Relaxed surfaces of TiScAu4 (P4/mmm)

Miller indices refer to the conventional cell with roughly a = 3.5 Å, c = 8.6 Å. A slab's termination, or an adsorbate's site, needn't be the most stable one. Unless it was free, the lattice is the bulk crystal's, which may come from another functional.

A (110) slab (40 Au, 10 Sc and 10 Ti atoms), relaxed in r2SCAN:
60
Lattice="4.9275 0 0 0 17.3488 0 0 0 24.755" pbc="T T F"
Au 0 1.395 7.446
Au 2.464 2.877 7.407
Sc 0 4.337 7.354
Au 2.464 5.798 7.407
Au 0 7.28 7.446
Au 0 10.069 7.446
Au 2.464 11.551 7.407
Sc 0 13.012 7.354
Au 2.464 14.472 7.407
Au 0 15.954 7.446
Ti 2.464 0 7.641
Ti 2.464 8.674 7.641
Ti 0 0 9.846
Sc 2.464 4.337 9.836
Ti 0 8.674 9.846
Sc 2.464 13.012 9.836
Au 0 2.907 9.894
Au 0 5.767 9.894
Au 0 11.582 9.894
Au 0 14.442 9.894
Au 2.464 1.401 10.001
Au 2.464 7.274 10.001
Au 2.464 10.075 10.001
Au 2.464 15.948 10.001
Ti 2.464 0 12.377
Au 0 1.389 12.377
Au 2.464 2.917 12.377
Sc 0 4.337 12.377
Au 2.464 5.757 12.377
Au 0 7.285 12.377
Ti 2.464 8.674 12.377
Au 0 10.064 12.377
Au 2.464 11.591 12.377
Sc 0 13.012 12.377
Au 2.464 14.432 12.377
Au 0 15.96 12.377
Au 2.464 1.401 14.753
Au 2.464 7.274 14.753
Au 2.464 10.075 14.753
Au 2.464 15.948 14.753
Ti 0 0 14.909
Au 0 2.907 14.861
Sc 2.464 4.337 14.919
Au 0 5.767 14.861
Ti 0 8.674 14.909
Au 0 11.582 14.861
Sc 2.464 13.012 14.919
Au 0 14.442 14.861
Ti 2.464 0 17.114
Ti 2.464 8.674 17.114
Au 0 1.395 17.309
Au 2.464 2.877 17.348
Au 2.464 5.798 17.348
Au 0 7.28 17.309
Au 0 10.069 17.309
Au 2.464 11.551 17.348
Au 2.464 14.472 17.348
Au 0 15.954 17.309
Sc 0 4.337 17.401
Sc 0 13.012 17.401

A (111) slab (40 Au, 10 Sc and 10 Ti atoms), relaxed in r2SCAN with the first 24 atoms held:
60
Lattice="4.9275 0 0 0 18.035 0 0 0 26.3434" pbc="T T F"
Au 2.464 7.004 11.022
Au 0 16.021 11.022
Ti 0 8.344 11.403
Ti 2.464 17.362 11.403
Au 0 0.667 11.783
Au 2.464 9.685 11.783
Au 2.464 2.099 12.19
Au 0 11.117 12.19
Sc 0 3.499 12.588
Sc 2.464 12.517 12.588
Au 2.464 4.899 12.985
Au 0 13.917 12.985
Au 0 6.331 13.392
Au 2.464 15.348 13.392
Ti 2.464 7.671 13.773
Ti 0 16.689 13.773
Au 0 9.012 14.153
Au 2.464 18.029 14.153
Au 0 1.426 14.56
Au 2.464 10.443 14.56
Sc 2.464 2.826 14.958
Sc 0 11.843 14.958
Au 0 4.226 15.355
Au 2.464 13.243 15.355
Au 2.464 3.536 7.649
Au 0 12.554 7.649
Sc 0 4.972 7.847
Sc 2.464 13.989 7.847
Au 2.464 6.375 8.14
Au 0 15.392 8.14
Au 0 7.671 8.698
Au 2.464 16.689 8.698
Ti 2.464 8.989 9.167
Ti 0 18.007 9.167
Au 2.464 1.308 9.377
Au 0 10.326 9.377
Au 0 2.761 9.595
Au 2.464 11.779 9.595
Sc 2.464 4.179 10.208
Sc 0 13.196 10.208
Au 0 5.522 10.614
Au 2.464 14.54 10.614
Au 2.464 5.699 15.678
Au 0 14.716 15.678
Ti 0 7.014 16.123
Ti 2.464 16.032 16.123
Au 2.464 8.391 16.61
Au 0 17.409 16.61
Au 2.464 0.824 16.964
Au 0 9.842 16.964
Sc 0 2.161 17.38
Sc 2.464 11.178 17.38
Au 2.464 3.548 17.736
Au 0 12.565 17.736
Au 0 4.913 18.182
Au 2.464 13.931 18.182
Ti 2.464 6.244 18.281
Ti 0 15.262 18.281
Au 0 7.636 18.649
Au 2.464 16.654 18.649

A (112) slab (40 Au, 10 Sc and 10 Ti atoms), relaxed in r2SCAN:
60
Lattice="4.9275 0 0 0 19.9525 0 0 0 24.9066" pbc="T T F"
Au 0 2.505 7.626
Au 0 12.482 7.626
Au 0 7.522 7.683
Au 0 17.498 7.683
Sc 2.464 3.859 8.162
Sc 2.464 13.835 8.162
Ti 2.464 8.795 8.399
Ti 2.464 18.771 8.399
Au 0 0.03 8.811
Au 0 5.048 8.846
Au 0 10.007 8.811
Au 0 15.024 8.846
Au 2.464 1.36 9.442
Au 2.464 11.336 9.442
Au 2.464 6.345 9.531
Au 2.464 16.321 9.531
Sc 0 2.556 10.307
Ti 0 7.523 10.324
Sc 0 12.532 10.307
Ti 0 17.5 10.324
Au 2.464 3.836 10.968
Au 2.464 13.812 10.968
Au 2.464 8.749 11.069
Au 2.464 18.725 11.069
Au 0 0.081 11.735
Au 0 10.057 11.735
Au 0 5.103 11.773
Au 0 15.08 11.773
Sc 2.464 1.337 12.453
Ti 2.464 6.326 12.453
Sc 2.464 11.314 12.453
Ti 2.464 16.302 12.453
Au 0 7.548 13.134
Au 0 17.524 13.134
Au 0 2.594 13.171
Au 0 12.57 13.171
Au 2.464 3.903 13.838
Au 2.464 13.879 13.838
Au 2.464 8.816 13.939
Au 2.464 18.792 13.939
Sc 0 0.119 14.599
Ti 0 5.128 14.582
Sc 0 10.095 14.599
Ti 0 15.104 14.582
Au 2.464 6.306 15.376
Au 2.464 16.283 15.376
Au 2.464 1.315 15.465
Au 2.464 11.291 15.465
Au 0 2.644 16.095
Au 0 7.603 16.06
Au 0 12.621 16.095
Au 0 17.58 16.06
Ti 2.464 3.856 16.508
Ti 2.464 13.832 16.508
Sc 2.464 8.792 16.745
Sc 2.464 18.769 16.745
Au 0 5.129 17.224
Au 0 15.105 17.224
Au 0 0.169 17.281
Au 0 10.146 17.281

A (210) slab (56 Au, 14 Sc and 14 Ti atoms, net moment 1.2 μB), relaxed in r2SCAN:
84
Lattice="7.791 0 0 0 17.3488 0 0 0 25.8074" pbc="T T F"
Sc 1.037 13.172 7.553
Au 1.021 16.121 7.644
Au 1.05 7.573 7.662
Au 3.216 2.899 8.232
Au 3.227 5.781 8.205
Au 3.132 11.517 8.319
Au 3.256 14.505 8.318
Ti 3.244 8.729 8.617
Ti 3.252 17.322 8.573
Sc 5.485 4.339 8.949
Au 5.573 15.965 8.939
Au 5.542 1.414 8.997
Au 5.541 7.294 8.993
Au 5.527 10.1 8.97
Sc 5.45 12.982 8.99
Au 0.048 11.528 9.478
Au 0.019 2.896 9.665
Au 7.781 5.749 9.678
Ti 7.734 8.704 9.735
Au 7.759 14.432 9.727
Ti 7.758 0.032 9.767
Sc 2.336 4.329 10.438
Au 2.238 1.4 10.59
Sc 2.344 13.004 10.58
Au 2.28 7.264 10.67
Au 2.2 10.084 10.659
Au 2.284 15.927 10.72
Ti 4.659 8.693 11.317
Ti 4.68 17.339 11.279
Au 4.661 2.894 11.372
Au 4.67 5.783 11.358
Au 4.664 11.556 11.395
Au 4.704 14.44 11.354
Sc 7.027 4.332 12.033
Au 7.017 1.389 12.147
Au 7.032 7.308 12.075
Au 7.047 10.091 12.064
Sc 7.034 12.997 12.099
Au 7.039 15.965 12.104
Au 1.571 2.923 12.842
Ti 1.558 0 12.904
Au 1.552 5.745 12.875
Ti 1.558 8.674 12.904
Au 1.565 11.603 12.933
Au 1.545 14.426 12.965
Au 3.869 1.384 13.704
Sc 3.874 4.352 13.709
Au 3.861 7.258 13.744
Au 3.875 10.041 13.733
Au 3.891 15.96 13.661
Sc 3.88 13.017 13.774
Au 6.244 5.792 14.412
Au 6.238 11.566 14.45
Au 6.246 14.455 14.436
Ti 6.227 0.01 14.529
Au 6.204 2.909 14.454
Ti 6.248 8.656 14.49
Au 0.833 1.422 15.087
Au 0.916 7.265 15.149
Au 0.836 10.084 15.137
Sc 0.772 4.345 15.228
Au 0.878 15.949 15.218
Sc 0.781 13.02 15.37
Ti 3.15 17.317 16.04
Au 3.148 2.917 16.08
Ti 3.174 8.645 16.073
Au 3.126 11.6 16.129
Au 3.098 14.452 16.142
Au 3.068 5.821 16.33
Sc 5.458 4.367 16.817
Au 5.38 7.249 16.837
Au 5.366 10.055 16.815
Au 5.365 15.935 16.811
Au 5.335 1.384 16.869
Sc 5.422 13.01 16.858
Ti 7.656 0.026 17.234
Ti 7.663 8.62 17.19
Au 7.652 2.844 17.49
Au 7.775 5.832 17.489
Au 7.681 11.568 17.603
Au 7.691 14.449 17.576
Au 2.067 9.775 18.145
Au 2.096 1.228 18.163
Sc 2.08 4.177 18.254
